Relaxed point defects in InAlP2 (Pna21)

Each is one defect in a periodic cell, named by the atoms that it adds and removes. Nearby atoms may have rearranged, and its site needn't be the most stable one. Unless it was free, the lattice is the bulk crystal's, which may come from another functional.

Si in place of one P atom (Al12In12P23Si, charge +1), relaxed in r2SCAN:
48
Lattice="-6.9339 0 6.5949 0 -8.0263 6.5949 6.9339 8.0263 6.5949" pbc="T T T"
Si -0.006 0.848 2.241
P -2.068 -0.396 2.405
Al -0.275 -1.251 3.584
P 3.021 4.976 5.742
P -0.646 -5.109 5.822
P -4.115 1.108 5.848
P -0.434 -0.965 5.862
P 2.761 1.107 5.882
P -0.697 2.899 5.914
In -2.861 -0.969 6.61
Al 4.012 3.002 6.561
In 0.655 -3.095 6.721
Al 0.543 1.026 6.666
P -2.991 -4.808 8.943
P 3.99 3.055 8.944
P 0.462 0.911 9.023
P -3.178 3.033 9.018
P -6.199 -3.023 9.118
P 4.136 -1.129 9.14
P 0.586 5.047 9.107
P -2.868 -1.066 9.164
P 0.632 -2.889 9.252
In -3.972 -6.911 9.901
Al -4.001 -2.985 9.917
Al 2.892 -2.985 9.949
Al -0.605 -0.979 9.918
In -4.349 0.877 9.933
In 2.853 0.945 9.907
In -0.756 2.951 9.903
In 6.383 2.951 9.883
In -0.652 -4.973 9.952
Al 2.679 4.624 10.001
P -0.405 7.088 12.14
P -3.953 -3.113 12.29
P -0.495 -0.896 12.287
P 3.011 4.922 12.264
P 2.834 1.115 12.451
P -0.666 2.898 12.462
Al -6.389 -7.045 13.063
In 0.605 -3.034 13.142
In 4.215 -0.931 13.138
Al -2.938 -5.02 13.238
In -2.876 -0.993 13.186
Al 0.583 1.001 13.171
Al 4.059 3 13.186
In 0.609 5.006 13.155
P 0.587 0.853 15.54
Al -0.532 -1.024 16.408

Si in place of one P atom (Al12In12P23Si, charge +3), loosely relaxed in r2SCAN:
48
Lattice="-6.9339 0 6.5949 0 -8.0263 6.5949 6.9339 8.0263 6.5949" pbc="T T T"
Al -0.812 -1.449 3.436
P -0.537 -0.843 5.644
P 2.97 4.918 5.701
P -0.752 -5.018 5.758
P -4.047 1.071 5.785
P 2.791 1.049 6.007
P -0.654 2.938 6.015
In 0.596 -2.968 6.426
In -2.91 -1.049 6.576
Al 3.984 3.005 6.622
Al 0.53 1 6.653
Si 1.446 -5.304 8.457
P -3.204 3.028 8.943
P -2.927 -4.983 8.974
P 0.744 -3.024 9.018
P 0.417 0.744 8.995
P 3.848 3.059 8.973
P -6.284 -2.983 9.133
P -2.877 -1.181 9.128
P 4.026 6.849 9.116
P 4.154 -1.111 9.224
P 0.554 5.054 9.221
In -4.09 -7.064 9.834
In 6.234 2.945 9.805
Al -4.026 -3.089 9.909
Al -0.65 -1.138 9.936
In 2.814 0.946 9.929
Al 2.824 4.949 9.922
Al 2.938 -2.952 9.958
In -0.579 2.878 9.984
In -0.654 -5.161 10.128
In -3.998 0.852 10.142
P -3.935 -3.108 12.272
P -0.503 -0.932 12.276
P 2.939 4.886 12.288
P -0.44 7.251 12.398
P 2.771 1.089 12.473
P -0.707 2.901 12.504
Al -6.281 -6.762 12.959
Al -2.941 -5.043 13.145
In 4.079 -0.985 13.154
Al 0.531 0.985 13.19
Al 3.984 2.978 13.187
In 0.568 5.032 13.161
In 0.629 -2.971 13.269
In -2.825 -1.049 13.277
P 0.468 0.856 15.561
Al -0.55 -0.998 16.602

Si in place of one P atom (Al12In12P23Si, charge +2, atomic moments summing to 0.5 μB), loosely relaxed in r2SCAN:
48
Lattice="-6.9339 0 6.5949 0 -8.0263 6.5949 6.9339 8.0263 6.5949" pbc="T T T"
Si 1.383 1.966 2.102
Al -0.771 -1.426 3.445
P -0.489 -0.885 5.67
P -4.024 1.085 5.693
P 2.961 4.908 5.688
P -0.681 -5.058 5.774
P -0.663 2.948 5.951
P 2.816 1.044 6.088
In 0.611 -3.019 6.569
In -2.887 -1 6.564
Al 0.52 1.021 6.634
Al 3.995 3.022 6.641
P -2.893 -4.957 8.944
P -3.412 2.984 8.877
P 0.386 0.887 8.989
P 3.88 3.086 8.991
P -6.251 -2.95 9.107
P 0.637 -2.813 9.115
P -2.808 -1.204 9.119
P 4.063 6.853 9.093
P 0.536 5.084 9.205
P 4.121 -1.137 9.258
In -4.049 -7.045 9.772
In 6.275 2.989 9.834
Al -3.998 -3.087 9.893
Al 2.837 -2.989 9.929
Al -0.614 -1.006 9.938
In 2.795 0.975 9.913
In -0.742 2.947 9.926
Al 2.82 4.971 9.911
In -0.577 -4.915 10.041
In -4.051 0.624 10.267
P -3.95 -3.093 12.265
P -0.505 -0.9 12.292
P 2.969 4.909 12.272
P -0.431 7.229 12.355
P 2.784 1.108 12.467
P -0.718 2.918 12.47
Al -6.232 -6.844 13.02
Al -2.946 -5.037 13.116
In 4.087 -0.99 13.125
In 0.586 5.028 13.132
In 0.616 -2.974 13.25
Al 0.532 1.012 13.179
Al 4.033 2.997 13.16
In -2.813 -1.067 13.323
P 0.475 0.893 15.546
Al -0.557 -0.971 16.567

Si in place of one P atom (Al24In24P47Si, charge -1), relaxed in r2SCAN:
96
Lattice="-6.9339 -8.0263 -6.5949 -6.9339 8.0263 -6.5949 13.8679 0 -6.5949" pbc="T T T"
Si 0.459 0.877 -17.444
Al 2.909 -3.004 -16.499
Al -0.576 -1.039 -16.474
In -4.055 0.993 -16.496
In 2.795 0.983 -16.495
P 2.97 -3.108 -14.118
P -7.433 -0.911 -14.118
P -0.502 -0.931 -14.091
P 2.977 4.912 -14.117
P -4.132 1.095 -13.929
P 2.812 1.096 -13.914
P -0.679 2.916 -13.914
Al 4.011 -5.021 -13.193
In 0.601 -3.028 -13.174
In -9.809 -0.986 -13.167
In -2.868 -1.005 -13.179
In 4.069 -0.995 -13.189
Al -6.387 1 -13.197
Al 0.544 1.006 -13.21
Al -2.92 3 -13.19
Al 4.011 2.993 -13.192
In 0.601 4.993 -13.189
P 0.492 -7.132 -10.816
P -2.976 -4.925 -10.833
P 3.939 -4.906 -10.821
P -6.464 0.9 -10.821
P 0.471 0.895 -10.825
P 7.408 0.897 -10.821
P -9.906 3.102 -10.816
P -3.005 3.102 -10.815
P 3.945 3.101 -10.814
P -6.264 -2.917 -10.642
P 0.648 -2.917 -10.617
P 7.585 -2.908 -10.618
P -9.726 -1.111 -10.618
P -2.825 -1.107 -10.62
P 4.125 -1.112 -10.626
P 0.639 5.098 -10.627
P 7.583 5.083 -10.621
P 4.098 6.889 -10.624
In 6.345 -5.056 -9.903
In -7.561 -4.998 -9.909
In -0.609 -5.024 -9.89
Al -4.021 -3.021 -9.897
Al 2.905 -3.014 -9.901
Al 9.842 -3.017 -9.905
Al -7.488 -1.025 -9.9
Al -0.567 -1.014 -9.9
Al 6.383 -1.019 -9.9
In -4.1 0.99 -9.891
In 2.847 0.984 -9.906
In 9.783 0.987 -9.891
In -7.554 3.023 -9.891
In -0.631 3.003 -9.899
In 6.322 3.003 -9.889
Al -4.024 5.027 -9.895
Al 2.888 5.006 -9.898
Al -0.555 7.011 -9.897
P -3.964 -3.117 -7.523
P 2.973 -3.115 -7.525
P -7.419 -0.917 -7.523
P -0.498 -0.912 -7.525
P 6.45 -0.911 -7.523
P -3.963 4.925 -7.521
P 2.97 4.909 -7.524
P -4.124 -6.924 -7.368
P -7.615 -5.107 -7.371
P -0.669 -5.125 -7.334
P -4.143 1.097 -7.336
P 2.794 1.09 -7.342
P 9.736 1.094 -7.332
P -7.599 2.91 -7.332
P -0.677 2.905 -7.338
P 6.266 2.899 -7.33
Al -6.391 -7.016 -6.644
Al -2.924 -5.031 -6.592
In -6.34 -3.036 -6.574
In 0.602 -3.028 -6.599
In -2.876 -1.004 -6.597
In 4.075 -1.005 -6.604
In 11.019 -1.004 -6.585
Al -6.398 1.003 -6.6
Al 0.539 1.003 -6.603
Al 7.483 1 -6.596
Al -2.934 3.004 -6.607
Al 4.01 2.994 -6.609
In -6.341 5.017 -6.582
In 0.598 5.005 -6.599
P 0.48 0.906 -4.232
P -2.998 3.1 -4.237
P 0.666 -2.916 -4.047
P -2.816 -1.107 -4.045
P 4.131 -1.109 -4.049
Al -0.561 -1.021 -3.325
In 2.862 0.99 -3.311
P -0.495 -0.918 -0.967

Si in place of one P atom (Al24In24P47Si, atomic moments summing to 0.5 μB), loosely relaxed in r2SCAN:
96
Lattice="-6.9339 -8.0263 -6.5949 -6.9339 8.0263 -6.5949 13.8679 0 -6.5949" pbc="T T T"
Si 0.499 0.927 -17.461
Al 2.936 -3.029 -16.49
In -4.062 1.008 -16.48
Al -0.529 -1.071 -16.403
In 2.865 0.904 -16.45
P 2.984 -3.111 -14.113
P -7.422 -0.909 -14.117
P -0.487 -0.927 -14.055
P 2.979 4.918 -14.111
P -4.128 1.102 -13.921
P 2.821 1.09 -13.901
P -0.676 2.924 -13.9
Al 4.022 -5.024 -13.192
In 0.624 -3.036 -13.152
In -9.796 -0.989 -13.182
In -2.873 -0.995 -13.166
In 4.082 -1.006 -13.169
Al -6.386 1.004 -13.193
Al 0.552 1.024 -13.187
Al -2.92 3.007 -13.177
Al 4.022 3.006 -13.19
In 0.605 5.009 -13.179
P 0.496 -7.127 -10.813
P -2.964 -4.923 -10.83
P 3.921 -4.893 -10.821
P -6.45 0.9 -10.818
P 0.485 0.909 -10.813
P 7.426 0.894 -10.817
P -9.943 3.066 -10.815
P -2.982 3.107 -10.806
P 3.963 3.116 -10.815
P -6.246 -2.922 -10.644
P 0.651 -2.91 -10.605
P 7.574 -2.918 -10.62
P -9.694 -1.144 -10.632
P -2.813 -1.098 -10.615
P 4.122 -1.099 -10.614
P 0.677 5.117 -10.623
P 7.614 5.096 -10.632
P 4.164 6.944 -10.627
In -7.543 -5.001 -9.917
In -0.604 -5.02 -9.879
In 6.291 -5.047 -9.875
Al -4.005 -3.019 -9.896
Al 2.902 -3 -9.885
Al 9.831 -3.033 -9.896
Al -7.454 -1.031 -9.893
Al -0.558 -1.003 -9.892
Al 6.376 -1.016 -9.889
In -4.082 0.998 -9.883
In 2.854 1.001 -9.888
In 9.8 0.975 -9.888
In -7.559 3.002 -9.89
In -0.606 3.019 -9.886
In 6.329 3 -9.881
Al -4.019 5.02 -9.892
Al 2.931 5.031 -9.891
Al -0.545 7.012 -9.895
P -3.956 -3.117 -7.522
P 2.976 -3.111 -7.515
P -7.416 -0.916 -7.518
P -0.489 -0.907 -7.52
P 6.451 -0.904 -7.518
P -3.952 4.922 -7.518
P 2.986 4.919 -7.523
P -4.108 -6.93 -7.377
P -7.607 -5.101 -7.378
P -0.664 -5.12 -7.325
P -4.131 1.097 -7.332
P 2.806 1.1 -7.332
P 9.744 1.095 -7.331
P -7.592 2.908 -7.331
P -0.662 2.911 -7.332
P 6.279 2.907 -7.328
Al -6.377 -7.005 -6.681
Al -2.924 -5.033 -6.601
In -6.33 -3.033 -6.583
In 0.604 -3.023 -6.596
In -2.867 -1.003 -6.598
In 4.077 -1.001 -6.598
In 11.026 -0.996 -6.596
Al -6.385 1.002 -6.599
Al 0.549 1.006 -6.6
Al 7.491 1.004 -6.592
Al -2.921 3.001 -6.608
Al 4.022 3.003 -6.604
In -6.328 5.016 -6.6
In 0.609 5.01 -6.6
P 0.489 0.897 -4.229
P -2.981 3.084 -4.238
P 0.66 -2.932 -4.043
P -2.813 -1.131 -4.044
P 4.138 -1.115 -4.047
Al -0.555 -1.029 -3.326
In 2.874 0.988 -3.322
P -0.487 -0.919 -0.962
